Relaxed structures from a DFT study of the bcc V(110) / fcc Cu(111) junction

They can include metastable forms and reference structures, such as a clean host or a free molecule. Learned potentials proposed many of the starting structures, and made any amorphous part.

The stack (Cu30V25), relaxed in r2SCAN under constraints:
55
Lattice="5.0012 0 0 -1.3065 6.4637 0 0 0 32" pbc="T T F"
V 1.37 0.646 6.5
V 4.109 1.939 6.5
V 1.847 3.232 6.5
V -0.414 4.525 6.5
V 2.325 5.817 6.5
V 0 0 8.564
V 2.739 1.293 8.564
V 0.478 2.585 8.564
V 3.217 3.878 8.564
V 0.955 5.171 8.564
V 1.366 0.65 10.604
V 4.11 1.939 10.612
V 1.852 3.228 10.607
V -0.415 4.525 10.629
V 2.325 5.819 10.627
V 2.744 1.294 12.653
V 0.48 2.586 12.655
V 3.237 3.883 12.679
V 0.957 5.171 12.678
V 3.677 6.461 12.672
V 1.324 0.694 14.685
V 4.128 1.944 14.654
V 1.901 3.167 14.683
V -0.311 4.573 14.688
V 2.215 5.787 14.678
Cu 2.871 1.83 16.855
Cu 0.446 1.974 16.863
Cu 0.437 6.141 16.939
Cu 3.026 6.269 16.921
Cu 4.034 3.983 16.953
Cu 1.617 4.12 16.958
Cu 1.647 1.182 19.003
Cu 4.159 1.205 19
Cu 0.384 3.345 19.026
Cu 2.868 3.323 19.038
Cu -0.864 5.483 19.036
Cu 1.65 5.51 19.045
Cu 0.395 0.481 21.103
Cu 2.897 0.485 21.107
Cu 1.625 2.632 21.113
Cu 4.129 2.633 21.11
Cu 0.366 4.788 21.117
Cu 2.866 4.787 21.117
Cu 0.371 1.925 23.188
Cu 2.872 1.925 23.188
Cu 1.603 4.079 23.188
Cu 4.103 4.079 23.188
Cu 0.334 6.234 23.188
Cu 2.834 6.234 23.188
Cu 1.617 1.213 25.272
Cu 4.118 1.213 25.272
Cu 0.348 3.367 25.272
Cu 2.849 3.367 25.272
Cu -0.921 5.522 25.272
Cu 1.58 5.522 25.272

The stack (Cu30V25), relaxed in r2SCAN under constraints:
55
Lattice="5.0012 0 0 -1.3065 6.4637 0 0 0 32" pbc="T T F"
V 1.37 0.646 6.5
V 4.109 1.939 6.5
V 1.847 3.232 6.5
V -0.414 4.525 6.5
V 2.325 5.817 6.5
V 0 0 8.564
V 2.739 1.293 8.564
V 0.478 2.585 8.564
V 3.217 3.878 8.564
V 0.955 5.171 8.564
V 1.373 0.652 10.626
V 4.113 1.944 10.6
V 1.857 3.233 10.613
V -0.403 4.522 10.611
V 2.328 5.821 10.627
V 0.015 0.006 12.676
V 2.738 1.295 12.667
V 0.503 2.592 12.651
V 3.238 3.885 12.657
V 0.987 5.181 12.681
V 1.281 0.63 14.677
V 4.098 1.986 14.687
V 1.919 3.239 14.654
V -0.342 4.46 14.677
V 2.427 5.888 14.684
Cu 4.593 0.949 16.928
Cu 2.178 1.072 16.899
Cu 0.704 3.106 16.853
Cu 3.281 3.246 16.87
Cu 1.898 5.251 16.97
Cu -0.518 5.397 16.96
Cu 0.819 1.72 19.002
Cu 3.332 1.741 19.017
Cu -0.455 3.887 19.009
Cu 2.034 3.859 19.022
Cu 3.248 6.029 19.047
Cu 0.761 6.054 19.044
Cu 0.836 0.282 21.115
Cu 3.338 0.284 21.117
Cu -0.422 2.435 21.103
Cu 2.075 2.432 21.106
Cu 0.804 4.589 21.107
Cu 3.305 4.586 21.109
Cu 2.103 0.99 23.186
Cu 4.603 0.99 23.186
Cu 0.834 3.145 23.186
Cu 3.334 3.145 23.186
Cu -0.435 5.299 23.186
Cu 2.065 5.299 23.186
Cu 0.857 1.702 25.27
Cu 3.357 1.702 25.27
Cu -0.412 3.857 25.27
Cu 2.088 3.857 25.27
Cu 0.819 6.011 25.27
Cu 3.32 6.011 25.27

The stack (Cu30V25), relaxed in r2SCAN under constraints:
55
Lattice="5.0012 0 0 -1.3065 6.4637 0 0 0 32" pbc="T T F"
V 1.37 0.646 6.5
V 4.109 1.939 6.5
V 1.847 3.232 6.5
V -0.414 4.525 6.5
V 2.325 5.817 6.5
V 0 0 8.564
V 2.739 1.293 8.564
V 0.478 2.585 8.564
V 3.217 3.878 8.564
V 0.955 5.171 8.564
V 1.373 0.641 10.62
V 4.108 1.938 10.633
V 1.841 3.236 10.619
V -0.419 4.529 10.604
V 2.325 5.812 10.604
V 0.949 5.169 12.639
V 2.744 1.296 12.681
V 0.462 2.578 12.68
V 3.196 3.877 12.666
V -1.297 6.461 12.667
V 1.49 0.599 14.686
V 4.104 1.935 14.673
V 1.707 3.274 14.686
V -0.457 4.533 14.673
V 2.35 5.803 14.677
Cu 0.95 5.172 16.802
Cu 3.413 0.844 16.893
Cu -0.198 3.033 16.892
Cu 3.45 5.176 16.941
Cu 0.885 0.888 17.018
Cu 2.326 2.994 17.015
Cu 2.229 0.137 19.022
Cu -0.296 4.456 19.016
Cu 2.19 4.463 19.032
Cu 4.718 0.138 19.064
Cu 0.984 2.308 19.067
Cu 3.504 2.287 19.055
Cu -0.285 1.591 21.141
Cu 2.215 1.591 21.129
Cu 3.44 3.749 21.119
Cu 0.938 3.751 21.129
Cu -0.329 5.9 21.125
Cu 2.166 5.902 21.13
Cu 0.95 0.885 23.206
Cu 3.451 0.885 23.206
Cu -0.319 3.039 23.206
Cu 2.182 3.039 23.206
Cu 0.913 5.194 23.206
Cu 3.413 5.194 23.206
Cu 2.196 0.172 25.29
Cu 4.697 0.172 25.29
Cu 0.927 2.327 25.29
Cu 3.428 2.327 25.29
Cu -0.342 4.481 25.29
Cu 2.159 4.481 25.29

The stack (Cu30V25), relaxed in r2SCAN under constraints:
55
Lattice="5.0012 0 0 -1.3065 6.4637 0 0 0 32" pbc="T T F"
V 1.37 0.646 6.5
V 4.109 1.939 6.5
V 1.847 3.232 6.5
V -0.414 4.525 6.5
V 2.325 5.817 6.5
V 0 0 8.564
V 2.739 1.293 8.564
V 0.478 2.585 8.564
V 3.217 3.878 8.564
V 0.955 5.171 8.564
V 1.376 0.643 10.606
V 4.11 1.939 10.628
V 1.849 3.234 10.628
V -0.416 4.529 10.605
V 2.328 5.818 10.612
V 0.005 0.002 12.654
V 2.763 1.299 12.675
V 0.482 2.588 12.678
V 3.203 3.876 12.676
V 0.962 5.173 12.653
V 1.431 0.594 14.684
V 4.221 1.981 14.68
V 1.745 3.195 14.687
V -0.456 4.585 14.686
V 2.334 5.817 14.653
Cu 3.478 1.443 16.93
Cu 1.064 1.577 16.945
Cu -0.113 3.598 16.947
Cu 2.473 3.729 16.94
Cu 1.04 5.744 16.855
Cu 3.615 5.888 16.859
Cu 3.644 0.049 19.008
Cu 1.155 0.072 19.007
Cu -0.152 2.211 19.047
Cu 2.361 2.233 19.04
Cu 1.115 4.372 19.019
Cu 3.631 4.393 19.035
Cu 1.109 1.514 21.117
Cu 3.608 1.514 21.117
Cu -0.153 3.673 21.119
Cu 2.346 3.673 21.116
Cu 1.074 5.826 21.109
Cu 3.575 5.83 21.113
Cu -0.15 0.811 23.19
Cu 2.351 0.811 23.19
Cu 1.082 2.966 23.19
Cu 3.582 2.966 23.19
Cu -0.187 5.12 23.19
Cu 2.313 5.12 23.19
Cu 1.096 0.099 25.274
Cu 3.597 0.099 25.274
Cu -0.173 2.254 25.274
Cu 2.328 2.254 25.274
Cu 1.059 4.408 25.274
Cu 3.559 4.408 25.274

The stack (Cu29V25), relaxed in r2SCAN under constraints:
54
Lattice="5.0012 0 0 -1.3065 6.4637 0 0 0 32" pbc="T T F"
V 1.37 0.646 6.5
V 4.109 1.939 6.5
V 1.847 3.232 6.5
V -0.414 4.525 6.5
V 2.325 5.817 6.5
V 0 0 8.564
V 2.739 1.293 8.564
V 0.478 2.585 8.564
V 3.217 3.878 8.564
V 0.955 5.171 8.564
V 1.368 0.641 10.613
V 4.106 1.938 10.616
V 1.843 3.235 10.613
V -0.419 4.522 10.613
V 2.324 5.818 10.613
V 2.737 1.29 12.672
V 0.465 2.582 12.671
V 3.209 3.878 12.671
V 0.948 5.168 12.678
V 3.687 6.458 12.672
V 1.374 0.639 14.642
V 1.822 3.23 14.636
V 4.1 1.936 14.698
V -0.443 4.522 14.7
V 2.331 5.81 14.699
Cu 0.089 0.089 16.734
Cu 2.719 1.156 16.716
Cu 0.506 2.696 16.727
Cu 3.09 3.791 16.727
Cu 0.939 5.165 16.742
Cu 1.499 3.988 18.835
Cu 0.186 6.219 18.841
Cu 2.631 6.153 18.814
Cu 0.203 1.812 18.911
Cu 2.74 1.927 18.941
Cu 4.054 4.046 18.883
Cu -1.078 5.482 20.941
Cu 1.419 5.469 20.939
Cu 1.468 1.16 20.977
Cu 3.962 1.153 20.975
Cu 0.21 3.314 20.964
Cu 2.708 3.333 20.974
Cu 0.204 0.459 23.037
Cu 2.705 0.459 23.037
Cu 1.436 2.613 23.037
Cu 3.937 2.613 23.037
Cu 0.167 4.768 23.037
Cu 2.668 4.768 23.037
Cu 0.181 1.901 25.121
Cu 2.682 1.901 25.121
Cu 1.413 4.056 25.121
Cu 3.914 4.056 25.121
Cu 0.144 6.21 25.121
Cu 2.645 6.21 25.121

The stack (Cu29V25), relaxed in r2SCAN under constraints:
54
Lattice="5.0012 0 0 -1.3065 6.4637 0 0 0 32" pbc="T T F"
V 1.37 0.646 6.5
V 4.109 1.939 6.5
V 1.847 3.232 6.5
V -0.414 4.525 6.5
V 2.325 5.817 6.5
V 0 0 8.564
V 2.739 1.293 8.564
V 0.478 2.585 8.564
V 3.217 3.878 8.564
V 0.955 5.171 8.564
V 1.371 0.638 10.601
V 4.114 1.95 10.601
V 1.848 3.234 10.622
V -0.412 4.527 10.639
V 2.33 5.818 10.621
V 2.748 1.296 12.631
V 0.504 2.6 12.644
V 3.687 6.457 12.647
V 3.256 3.9 12.706
V 0.934 5.161 12.707
V 1.322 0.685 14.639
V 4.189 1.915 14.621
V 1.939 3.232 14.634
V 2.257 5.829 14.635
V -0.403 4.536 14.926
Cu 4.733 0.167 16.748
Cu 0.759 2.408 16.741
Cu 3.266 2.382 16.838
Cu 2.128 4.507 16.83
Cu 2.208 0.123 16.856
Cu 2.087 1.631 18.885
Cu 4.605 1.63 18.862
Cu 0.844 3.79 18.854
Cu 3.361 3.79 18.881
Cu -0.414 5.927 18.872
Cu 2.105 5.937 18.91
Cu 0.849 0.921 20.967
Cu 3.351 0.927 20.97
Cu -0.41 3.076 20.953
Cu 2.086 3.078 20.966
Cu 0.819 5.23 20.961
Cu 3.327 5.229 20.972
Cu 2.097 0.214 23.041
Cu 4.598 0.214 23.041
Cu 0.828 2.369 23.041
Cu 3.329 2.369 23.041
Cu -0.441 4.523 23.041
Cu 2.06 4.523 23.041
Cu 2.075 1.657 25.125
Cu 4.575 1.657 25.125
Cu 0.805 3.811 25.125
Cu 3.306 3.811 25.125
Cu -0.464 5.966 25.125
Cu 2.037 5.966 25.125

The stack (Cu30V25, net moment 0.2 μB), relaxed in r2SCAN under constraints:
55
Lattice="5.0012 0 0 -1.3065 6.4637 0 0 0 32" pbc="T T F"
V 1.37 0.646 6.5
V 4.109 1.939 6.5
V 1.847 3.232 6.5
V -0.414 4.525 6.5
V 2.325 5.817 6.5
V 0 0 8.564
V 2.739 1.293 8.564
V 0.478 2.585 8.564
V 3.217 3.878 8.564
V 0.955 5.171 8.564
V 1.368 0.644 10.597
V 4.097 1.936 10.609
V 1.839 3.23 10.622
V -0.419 4.522 10.636
V 2.332 5.815 10.629
V 2.729 1.292 12.659
V 0.469 2.575 12.668
V 3.223 3.877 12.691
V 0.95 5.174 12.689
V 3.672 6.458 12.673
V 1.313 0.683 14.724
V 4.143 1.925 14.709
V 1.887 3.145 14.742
V 2.19 5.813 14.732
V -0.365 4.585 14.76
Cu 2.9 1.785 16.915
Cu 0.477 1.927 16.936
Cu 4.082 3.928 17.048
Cu 1.661 4.078 17.034
Cu 0.467 6.1 16.994
Cu 3.061 6.217 16.984
Cu 1.681 1.139 19.069
Cu 4.192 1.164 19.062
Cu 0.421 3.303 19.103
Cu 2.901 3.279 19.114
Cu -0.83 5.442 19.105
Cu 1.683 5.472 19.111
Cu 0.427 0.443 21.17
Cu 2.929 0.447 21.174
Cu 1.658 2.592 21.185
Cu 4.162 2.595 21.181
Cu 2.898 4.749 21.186
Cu 0.399 4.751 21.186
Cu 0.401 1.89 23.257
Cu 2.902 1.89 23.257
Cu 1.633 4.044 23.257
Cu 4.134 4.044 23.257
Cu 0.364 6.199 23.257
Cu 2.864 6.199 23.257
Cu 1.647 1.178 25.342
Cu 4.148 1.178 25.342
Cu 0.378 3.332 25.342
Cu 2.879 3.332 25.342
Cu -0.891 5.487 25.342
Cu 1.61 5.487 25.342

The stack (Cu30V25, net moment 0.3 μB), relaxed in r2SCAN under constraints:
55
Lattice="5.0012 0 0 -1.3065 6.4637 0 0 0 32" pbc="T T F"
V 1.37 0.646 6.5
V 4.109 1.939 6.5
V 1.847 3.232 6.5
V -0.414 4.525 6.5
V 2.325 5.817 6.5
V 0 0 8.564
V 2.739 1.293 8.564
V 0.478 2.585 8.564
V 3.217 3.878 8.564
V 0.955 5.171 8.564
V 1.366 0.647 10.62
V 4.109 1.939 10.636
V 1.858 3.232 10.63
V -0.41 4.525 10.599
V 2.318 5.816 10.609
V 2.756 1.296 12.688
V 0.482 2.594 12.69
V 3.204 3.879 12.677
V 0.954 5.176 12.659
V -1.306 6.458 12.668
V 1.428 0.574 14.74
V 1.725 3.23 14.74
V -0.459 4.578 14.725
V 2.362 5.808 14.708
V 4.178 1.998 14.752
Cu 1.079 5.677 16.909
Cu 3.654 5.818 16.938
Cu 3.536 1.365 17.023
Cu 1.116 1.515 17.021
Cu -0.068 3.537 16.997
Cu 2.524 3.651 17.006
Cu 1.199 0.009 19.076
Cu -0.109 2.15 19.115
Cu 2.405 2.172 19.113
Cu 1.158 4.308 19.079
Cu 3.676 4.33 19.1
Cu 2.38 6.445 19.085
Cu 1.15 1.455 21.186
Cu 3.649 1.454 21.187
Cu -0.112 3.613 21.187
Cu 2.387 3.615 21.184
Cu 1.115 5.765 21.178
Cu 3.617 5.769 21.182
Cu -0.112 0.754 23.26
Cu 2.389 0.754 23.26
Cu 1.12 2.909 23.26
Cu 3.621 2.909 23.26
Cu -0.149 5.063 23.26
Cu 2.352 5.063 23.26
Cu 1.134 0.042 25.344
Cu 3.635 0.042 25.344
Cu -0.135 2.196 25.344
Cu 2.366 2.196 25.344
Cu 1.097 4.351 25.344
Cu 3.598 4.351 25.344

One of the parted halves (V25), relaxed in r2SCAN with the first 10 atoms held:
25
Lattice="5.0012 0 0 -1.3065 6.4637 0 0 0 32" pbc="T T F"
V 1.37 0.646 6.5
V 4.109 1.939 6.5
V 1.847 3.232 6.5
V -0.414 4.525 6.5
V 2.325 5.817 6.5
V 0 0 8.564
V 2.739 1.293 8.564
V 0.478 2.585 8.564
V 3.217 3.878 8.564
V 0.955 5.171 8.564
V 1.37 0.647 10.601
V 4.109 1.939 10.601
V 1.848 3.232 10.601
V -0.414 4.524 10.601
V 2.325 5.818 10.601
V 0.001 0.001 12.673
V 2.741 1.294 12.674
V 0.479 2.586 12.674
V 3.218 3.878 12.674
V 0.956 5.172 12.673
V 1.37 0.647 14.604
V 4.111 1.938 14.606
V 1.85 3.231 14.605
V -0.412 4.525 14.603
V 2.326 5.818 14.604

One of the parted halves (V25, net moment 0.2 μB), relaxed in r2SCAN with the first 10 atoms held:
25
Lattice="5.0012 0 0 -1.3065 6.4637 0 0 0 32" pbc="T T F"
V 1.37 0.646 6.5
V 4.109 1.939 6.5
V 1.847 3.232 6.5
V -0.414 4.525 6.5
V 2.325 5.817 6.5
V 0 0 8.564
V 2.739 1.293 8.564
V 0.478 2.585 8.564
V 3.217 3.878 8.564
V 0.955 5.171 8.564
V 1.369 0.647 10.618
V 4.119 1.934 10.618
V 1.858 3.234 10.611
V -0.424 4.523 10.609
V 2.314 5.823 10.618
V 2.738 1.296 12.682
V 0.483 2.596 12.672
V 3.216 3.88 12.657
V 0.946 5.162 12.67
V 3.694 6.461 12.682
V 1.369 0.645 14.691
V 4.092 1.964 14.719
V 1.832 3.251 14.67
V -0.406 4.509 14.665
V 2.34 5.794 14.717

One of the parted halves (Cu30), relaxed in r2SCAN with the first 12 atoms held:
30
Lattice="5.0012 0 0 -1.3065 6.4637 0 0 0 32" pbc="T T F"
Cu 0.401 1.89 23.257
Cu 2.902 1.89 23.257
Cu 1.633 4.044 23.257
Cu 4.134 4.044 23.257
Cu 0.364 6.199 23.257
Cu 2.864 6.199 23.257
Cu 1.647 1.178 25.342
Cu 4.148 1.178 25.342
Cu 0.378 3.332 25.342
Cu 2.879 3.332 25.342
Cu -0.891 5.487 25.342
Cu 1.61 5.487 25.342
Cu 0.454 1.862 17.037
Cu 2.955 1.862 17.037
Cu -0.812 4.016 17.038
Cu 1.687 4.017 17.038
Cu 0.416 6.17 17.038
Cu 2.919 6.171 17.038
Cu 1.702 1.147 19.104
Cu 4.202 1.148 19.104
Cu 0.433 3.302 19.104
Cu 2.935 3.302 19.104
Cu -0.836 5.457 19.104
Cu 1.665 5.457 19.104
Cu 0.436 0.442 21.18
Cu 2.936 0.442 21.18
Cu 1.667 2.595 21.181
Cu 4.168 2.596 21.18
Cu 0.399 4.75 21.18
Cu 2.899 4.75 21.18
